Relaxed structures from a DFT study of Be on In's site at the P core of the 90° Shockley partial in InP (F-43m)

They can include metastable forms and reference structures, such as a clean host or a free molecule. Learned potentials proposed many of the starting structures, and made any amorphous part.

Carriers that the clean core traps (288 In and 288 P atoms, charge -2), relaxed in r2SCAN:
576
Lattice="20.4103 -20.5032 0.021 22.9027 20.5032 -0.0398 0 0 16.707" pbc="T T T"
P 21.219 -17.526 0.031
In 23.612 -16.667 0.027
P 16.275 -14.104 0.033
P 23.506 -14.108 0.013
In 18.69 -13.249 0.027
P 11.419 -10.682 0.038
P 18.67 -10.683 0.015
In 13.841 -9.808 0.014
In 21.083 -9.829 0.006
In 30.656 -6.496 -0.002
In 8.951 -6.373 0.029
In 16.33 -6.399 0.001
P 8.854 -3.817 0.028
In 3.963 -2.983 0.025
P 39.672 -0.435 -0.003
In 1.123 0.421 0.027
In 8.194 0.403 0.044
P 36.862 2.927 0.023
In 39.267 3.828 0.011
In 17.381 3.909 -0.014
P 31.889 6.35 0.034
P 24.603 6.417 -0.016
P 17.443 6.451 -0.006
In 34.319 7.227 0.023
In 19.832 7.296 -0.015
In 27.029 7.256 -0.008
P 19.836 9.846 -0.004
P 27.055 9.82 -0.005
In 15.038 10.654 0.018
In 22.234 10.7 -0.011
In 29.476 10.676 0.014
P 29.441 13.241 -0.003
P 22.178 13.254 -0.007
In 17.354 14.105 0.013
In 24.582 14.105 -0.011
P 24.456 16.659 -0.017
In 19.591 17.523 0.002
P 37.631 -3.854 0.055
In 33.006 -3.062 0.139
P 3.55 -0.444 0.085
In 37.194 0.341 0.081
In 31.894 3.761 0.087
P 14.987 13.195 0.067
In 14.546 0.597 0.193
P 33.657 -0.703 0.521
In 12.06 0.596 1.467
P 12.752 -3.723 1.935
In 12.67 -6.303 2.039
P 29.982 -0.51 1.994
P 22.951 -0.428 2.04
In 25.405 0.434 1.961
P 11.43 3.039 2.016
P 25.717 2.985 2.042
In 28.183 3.802 2.044
In 6.759 3.894 2.041
In 13.791 3.946 2.042
In 9.07 7.283 2.026
P 17.62 -17.516 2.128
In 20.023 -16.66 2.122
P 19.913 -14.1 2.11
P 27.088 -14.063 2.069
In 15.023 -13.282 2.123
In 22.316 -13.248 2.101
P 15.035 -10.695 2.108
P 22.28 -10.69 2.092
P 29.454 -10.681 2.066
In 31.866 -9.885 2.074
In 10.217 -9.773 2.128
In 17.459 -9.829 2.104
In 24.678 -9.828 2.086
P 31.854 -7.354 2.068
P 17.513 -7.26 2.103
P 24.706 -7.274 2.079
P 10.23 -7.183 2.115
In 19.939 -6.405 2.09
In 27.107 -6.43 2.07
P 27.196 -3.877 2.058
P 5.225 -3.819 2.124
P 20.094 -3.844 2.089
In 22.521 -2.967 2.065
In 29.594 -3.043 2.054
In 15.277 -2.929 2.058
P 15.906 -0.443 2.112
In 4.795 0.428 2.15
In 18.277 0.429 2.095
In 40.866 0.43 2.075
P 4.397 2.975 2.088
P 18.51 2.986 2.072
In 35.577 3.654 2.138
In 20.902 3.861 2.068
P 35.514 6.284 2.099
P 21.005 6.418 2.073
P 28.25 6.378 2.07
P 13.844 6.478 2.073
In 30.689 7.222 2.129
In 16.246 7.279 2.081
In 23.408 7.282 2.072
P 16.242 9.821 2.099
P 23.435 9.841 2.079
P 30.708 9.81 2.101
In 18.628 10.69 2.083
In 25.847 10.697 2.081
P 18.572 13.238 2.087
P 25.81 13.258 2.082
In 20.96 14.1 2.081
In 28.226 14.124 2.088
P 20.831 16.648 2.074
In 23.216 17.51 2.069
P 22.872 20.058 2.069
In 34.219 -6.44 2.188
In 7.647 -2.918 2.154
In 36.484 -2.881 2.15
P 36.034 -0.4 2.193
P 33.055 2.836 2.207
P 34.151 -3.913 2.27
P 7.249 -0.378 2.263
In 32.394 0.315 2.423
P 12.322 -0.422 3.856
In 28.817 0.421 4.022
P 30.649 -4.066 4.119
In 26.081 -2.988 4.145
In 11.643 -2.886 4.094
P 26.425 -0.442 4.12
In 37.417 0.413 4.088
P 14.927 2.974 4.114
P 22.089 2.992 4.149
In 10.271 3.94 4.115
In 24.512 3.855 4.132
P 10.263 6.482 4.116
In 27.041 7.275 4.15
P 21.23 -17.52 4.21
In 23.628 -16.665 4.201
P 16.296 -14.087 4.206
P 23.511 -14.108 4.189
In 25.905 -13.252 4.174
In 18.708 -13.239 4.197
P 11.42 -10.689 4.208
P 18.681 -10.679 4.188
P 25.856 -10.7 4.17
In 28.254 -9.87 4.157
In 13.831 -9.775 4.185
In 21.092 -9.828 4.181
P 21.135 -7.269 4.174
P 28.249 -7.331 4.156
P 13.857 -7.187 4.16
In 30.663 -6.582 4.156
In 16.306 -6.367 4.186
In 23.54 -6.401 4.165
In 9.029 -6.242 4.205
P 37.702 -3.868 4.187
P 16.427 -3.803 4.189
P 23.674 -3.847 4.157
P 9.067 -3.635 4.211
In 3.937 -2.992 4.203
In 18.893 -2.964 4.169
P 3.555 -0.447 4.194
P 19.357 -0.432 4.222
P 39.837 -0.435 4.224
In 1.147 0.43 4.183
In 14.718 0.401 4.189
In 21.787 0.44 4.153
P 29.363 2.939 4.163
P 36.91 2.964 4.224
P 7.881 3.104 4.151
In 17.314 3.838 4.151
In 39.306 3.854 4.181
P 31.889 6.319 4.232
P 17.41 6.396 4.166
P 24.618 6.419 4.151
In 34.316 7.219 4.176
In 12.659 7.297 4.16
In 19.803 7.264 4.16
P 12.646 9.833 4.16
P 19.823 9.819 4.166
P 27.08 9.846 4.163
In 15.048 10.653 4.188
In 22.22 10.685 4.167
In 29.504 10.727 4.177
P 15.02 13.189 4.221
P 22.169 13.239 4.169
P 29.508 13.31 4.169
In 17.388 14.094 4.182
In 24.571 14.095 4.168
P 24.438 16.648 4.164
In 19.657 17.521 4.179
In 31.882 3.718 4.289
In 32.951 -3.105 4.376
In 8.367 0.586 4.392
P 32.286 -0.619 5.01
In 10.852 0.588 5.656
P 30.217 -0.632 5.892
P 29.456 -10.677 6.25
In 27.116 -6.442 6.246
P 27.205 -3.89 6.235
P 20.093 -3.847 6.249
In 29.609 -3.118 6.192
In 22.515 -2.975 6.244
P 36.247 -0.463 6.185
P 22.927 -0.435 6.246
In 25.33 0.464 6.22
P 11.438 3.037 6.178
P 18.486 2.981 6.243
P 25.69 3.007 6.234
In 20.892 3.847 6.233
In 13.828 3.861 6.217
In 28.137 3.857 6.214
P 13.84 6.416 6.228
P 20.999 6.409 6.246
P 28.234 6.418 6.25
In 9.072 7.281 6.217
In 23.405 7.27 6.238
P 17.632 -17.506 6.318
In 20.037 -16.652 6.305
P 19.916 -14.093 6.29
P 27.088 -14.065 6.277
In 15.074 -13.225 6.289
In 22.321 -13.245 6.28
P 15.052 -10.655 6.271
P 22.283 -10.686 6.271
In 31.86 -9.863 6.271
In 10.217 -9.773 6.291
In 17.477 -9.815 6.274
In 24.682 -9.824 6.256
P 17.524 -7.254 6.261
P 24.71 -7.27 6.253
P 31.853 -7.326 6.27
P 10.229 -7.183 6.29
In 34.245 -6.491 6.331
In 19.947 -6.403 6.26
In 12.668 -6.303 6.272
P 5.203 -3.847 6.282
P 12.739 -3.718 6.275
In 36.534 -3.011 6.272
In 7.613 -2.925 6.278
In 15.244 -2.912 6.299
P 7.002 -0.435 6.326
In 4.634 0.423 6.319
In 18.118 0.436 6.296
In 40.968 0.454 6.29
P 4.387 2.982 6.277
In 35.675 3.841 6.299
In 6.76 3.887 6.267
P 35.56 6.408 6.278
In 16.232 7.261 6.254
In 30.675 7.251 6.288
P 16.239 9.808 6.271
P 23.431 9.83 6.252
P 30.702 9.831 6.27
In 18.631 10.669 6.257
In 25.844 10.681 6.251
P 18.588 13.216 6.26
P 25.801 13.241 6.254
In 20.973 14.092 6.266
In 28.215 14.103 6.251
P 20.854 16.643 6.269
In 23.238 17.516 6.266
P 22.967 20.072 6.281
P 34.202 -3.951 6.408
P 15.658 -0.376 6.413
P 33.249 2.923 6.397
In 33.914 0.432 6.711
P 10.581 -0.438 8.032
In 29.116 0.435 8.101
P 26.62 -0.428 8.22
P 25.877 -10.65 8.346
In 28.283 -9.816 8.335
P 28.307 -7.263 8.336
P 13.89 -7.231 8.337
In 23.544 -6.397 8.341
In 30.711 -6.427 8.348
P 30.791 -3.866 8.321
P 16.476 -3.842 8.345
P 23.688 -3.836 8.33
In 18.919 -2.983 8.343
In 26.098 -2.957 8.307
In 11.27 -2.906 8.267
P 19.353 -0.449 8.336
In 21.753 0.449 8.315
In 37.375 0.392 8.263
P 7.938 2.98 8.332
P 22.069 2.997 8.329
P 29.396 2.977 8.275
P 15.007 3.106 8.329
In 10.298 3.894 8.277
In 17.381 3.908 8.336
In 24.49 3.869 8.319
P 10.259 6.44 8.297
P 24.598 6.425 8.336
P 17.443 6.45 8.341
In 12.661 7.252 8.315
In 19.833 7.294 8.338
In 27.022 7.266 8.341
P 12.651 9.792 8.321
P 27.052 9.828 8.348
In 22.237 10.694 8.346
P 29.439 13.245 8.348
In 17.392 14.046 8.35
P 21.237 -17.518 8.398
In 23.628 -16.655 8.386
P 16.283 -14.088 8.386
P 23.52 -14.095 8.37
In 18.702 -13.239 8.378
In 25.902 -13.198 8.35
P 11.414 -10.667 8.389
P 18.675 -10.675 8.368
In 13.84 -9.803 8.366
In 21.089 -9.822 8.358
P 21.134 -7.261 8.352
In 8.95 -6.37 8.381
In 16.328 -6.396 8.354
P 37.693 -3.915 8.365
P 8.852 -3.814 8.382
In 3.974 -2.986 8.389
P 39.778 -0.447 8.355
In 1.178 0.434 8.435
In 8.192 0.404 8.399
P 36.893 2.937 8.386
In 31.887 3.768 8.417
In 39.302 3.851 8.367
P 31.886 6.355 8.378
In 34.309 7.249 8.362
P 19.837 9.844 8.351
In 15.044 10.64 8.362
In 29.473 10.681 8.359
P 15.006 13.184 8.406
P 22.185 13.248 8.357
In 24.589 14.1 8.35
P 24.467 16.654 8.354
In 19.643 17.499 8.354
P 3.588 -0.444 8.464
In 14.546 0.595 8.546
In 33.203 -3.079 8.574
P 33.946 -0.612 9.19
In 12.06 0.594 9.819
P 35.972 -0.614 10.164
P 12.751 -3.72 10.289
P 29.995 -0.495 10.269
In 25.378 0.447 10.309
P 27.087 -14.061 10.424
P 22.285 -10.684 10.444
P 29.45 -10.683 10.42
In 31.862 -9.902 10.424
In 24.684 -9.821 10.438
P 31.844 -7.369 10.419
P 24.716 -7.267 10.428
In 19.937 -6.405 10.441
In 27.118 -6.421 10.417
In 12.67 -6.3 10.393
P 27.216 -3.864 10.394
P 20.088 -3.843 10.44
In 22.512 -2.965 10.411
In 29.616 -3.039 10.394
In 15.276 -2.928 10.413
P 22.934 -0.425 10.391
P 4.403 2.975 10.449
P 11.431 3.037 10.367
P 18.508 2.988 10.426
P 25.707 2.994 10.392
In 28.169 3.817 10.393
In 6.763 3.896 10.396
In 13.792 3.943 10.394
In 20.901 3.863 10.425
P 35.505 6.312 10.44
P 21.003 6.421 10.432
P 28.244 6.389 10.42
P 13.845 6.475 10.423
In 9.07 7.28 10.379
In 16.249 7.27 10.432
In 23.407 7.282 10.431
P 16.245 9.812 10.447
P 23.435 9.84 10.44
P 30.704 9.822 10.448
In 18.632 10.68 10.443
In 25.848 10.695 10.44
P 25.813 13.255 10.444
In 20.965 14.092 10.445
In 28.229 14.121 10.446
In 23.221 17.509 10.437
P 22.859 20.058 10.445
P 17.634 -17.507 10.488
In 20.04 -16.65 10.483
P 19.915 -14.094 10.465
In 15.025 -13.274 10.473
In 22.319 -13.242 10.455
P 15.033 -10.689 10.461
In 10.214 -9.765 10.481
In 17.458 -9.828 10.457
P 17.511 -7.259 10.456
P 10.23 -7.177 10.468
In 34.227 -6.544 10.544
P 5.23 -3.823 10.487
In 36.512 -3.123 10.47
In 7.651 -2.92 10.513
P 15.906 -0.442 10.468
In 4.814 0.431 10.527
In 18.276 0.431 10.453
In 40.858 0.443 10.467
In 35.545 3.706 10.453
In 30.679 7.239 10.467
P 18.576 13.229 10.456
P 20.833 16.645 10.45
P 7.263 -0.379 10.626
P 33.024 2.881 10.563
P 34.164 -4.014 10.695
In 32.311 0.402 10.871
P 12.323 -0.421 12.211
In 28.813 0.418 12.331
In 11.645 -2.886 12.45
P 26.423 -0.441 12.448
P 23.506 -14.11 12.544
In 25.9 -13.256 12.529
P 18.671 -10.691 12.54
P 25.849 -10.705 12.524
In 28.247 -9.879 12.513
In 13.832 -9.773 12.54
In 21.084 -9.835 12.532
P 21.13 -7.276 12.523
P 28.237 -7.34 12.508
P 13.858 -7.186 12.514
In 30.653 -6.605 12.513
In 16.307 -6.367 12.541
In 23.535 -6.405 12.512
P 30.623 -4.088 12.462
P 16.428 -3.802 12.543
P 23.667 -3.849 12.497
In 18.894 -2.963 12.524
In 26.073 -2.987 12.476
P 39.564 -0.437 12.472
In 14.719 0.402 12.545
In 21.79 0.439 12.515
In 37.069 0.406 12.473
P 29.351 2.94 12.503
P 14.927 2.974 12.469
P 22.089 2.991 12.505
P 36.846 2.964 12.529
P 7.884 3.101 12.506
In 17.314 3.839 12.507
In 39.281 3.828 12.522
In 10.273 3.935 12.469
In 24.512 3.853 12.491
P 17.409 6.398 12.523
P 24.619 6.417 12.509
P 10.261 6.475 12.468
In 34.311 7.229 12.535
In 12.658 7.286 12.512
In 19.802 7.266 12.52
In 27.043 7.271 12.512
P 12.643 9.821 12.51
P 19.82 9.822 12.533
P 27.082 9.842 12.521
In 15.052 10.616 12.546
In 22.219 10.685 12.527
In 29.505 10.725 12.534
P 22.166 13.24 12.535
P 29.511 13.307 12.526
In 24.57 14.094 12.528
P 24.436 16.648 12.529
In 19.613 17.526 12.527
P 21.233 -17.522 12.569
In 23.63 -16.665 12.559
P 16.272 -14.109 12.557
In 18.69 -13.254 12.551
P 11.419 -10.682 12.56
In 9.032 -6.243 12.562
P 37.667 -3.877 12.597
P 9.071 -3.637 12.569
In 3.936 -2.993 12.563
P 3.544 -0.45 12.555
P 19.359 -0.432 12.579
In 1.132 0.427 12.556
In 31.845 3.781 12.64
P 31.873 6.361 12.577
P 15.021 13.147 12.59
In 17.378 14.075 12.551
In 32.919 -3.145 12.762
In 8.376 0.585 12.752
P 32.198 -0.656 13.278
In 10.858 0.588 14.016
P 30.159 -0.668 14.21
In 29.554 -3.16 14.535
P 11.441 3.038 14.534
P 19.897 -14.109 14.642
P 27.083 -14.073 14.63
In 22.304 -13.259 14.632
In 15.064 -13.236 14.648
P 15.049 -10.663 14.624
P 22.268 -10.699 14.624
P 29.445 -10.693 14.603
In 31.851 -9.887 14.623
In 17.473 -9.821 14.628
In 24.667 -9.837 14.609
P 31.83 -7.357 14.625
P 17.524 -7.259 14.614
P 24.69 -7.284 14.604
P 10.232 -7.187 14.646
In 27.094 -6.46 14.597
In 19.947 -6.407 14.612
In 12.67 -6.304 14.627
P 5.206 -3.851 14.636
P 20.098 -3.85 14.6
P 27.154 -3.908 14.574
P 12.742 -3.718 14.63
In 22.522 -2.978 14.595
In 7.615 -2.926 14.633
P 36.051 -0.453 14.603
P 22.947 -0.439 14.598
In 40.779 0.422 14.588
In 25.359 0.451 14.579
P 4.388 2.978 14.631
P 18.486 2.981 14.6
P 25.694 2.998 14.589
In 20.893 3.845 14.59
In 28.143 3.838 14.579
In 6.76 3.881 14.62
In 13.829 3.863 14.573
P 13.84 6.417 14.584
P 21 6.407 14.602
P 28.239 6.403 14.607
P 35.552 6.393 14.625
In 9.067 7.268 14.569
In 16.232 7.259 14.614
In 23.407 7.267 14.597
P 16.238 9.805 14.64
P 23.433 9.827 14.609
P 30.703 9.833 14.629
In 18.623 10.683 14.621
In 25.846 10.678 14.608
P 18.567 13.235 14.641
P 25.803 13.237 14.609
In 20.953 14.109 14.619
In 28.217 14.099 14.607
P 20.816 16.664 14.62
In 23.205 17.525 14.612
P 22.834 20.073 14.592
P 17.596 -17.52 14.655
In 20.01 -16.671 14.651
In 10.22 -9.778 14.651
In 34.222 -6.528 14.686
In 36.442 -2.988 14.672
In 15.247 -2.912 14.655
P 7.003 -0.437 14.679
In 4.635 0.42 14.671
In 18.121 0.435 14.654
P 33.192 2.968 14.715
In 35.63 3.82 14.659
In 30.673 7.255 14.658
P 34.146 -4.008 14.773
P 15.66 -0.375 14.769
In 33.628 0.454 15.047
P 10.582 -0.439 16.389
In 29.175 0.397 16.491
In 11.271 -2.908 16.622
P 26.651 -0.441 16.579
P 29.409 2.952 16.635
In 10.298 3.894 16.632
In 25.888 -13.218 16.703
P 25.854 -10.673 16.699
In 28.257 -9.851 16.689
P 21.129 -7.267 16.707
P 28.257 -7.31 16.69
P 13.892 -7.235 16.691
In 23.539 -6.402 16.697
P 30.656 -3.965 16.667
P 16.482 -3.844 16.699
P 23.685 -3.841 16.686
In 18.926 -2.986 16.697
In 26.097 -2.964 16.67
P 19.363 -0.451 16.689
In 21.769 0.441 16.669
P 7.94 2.979 16.686
P 22.075 2.991 16.682
P 15.007 3.108 16.685
In 24.497 3.86 16.677
P 10.259 6.44 16.652
In 12.659 7.255 16.671
P 12.649 9.793 16.678
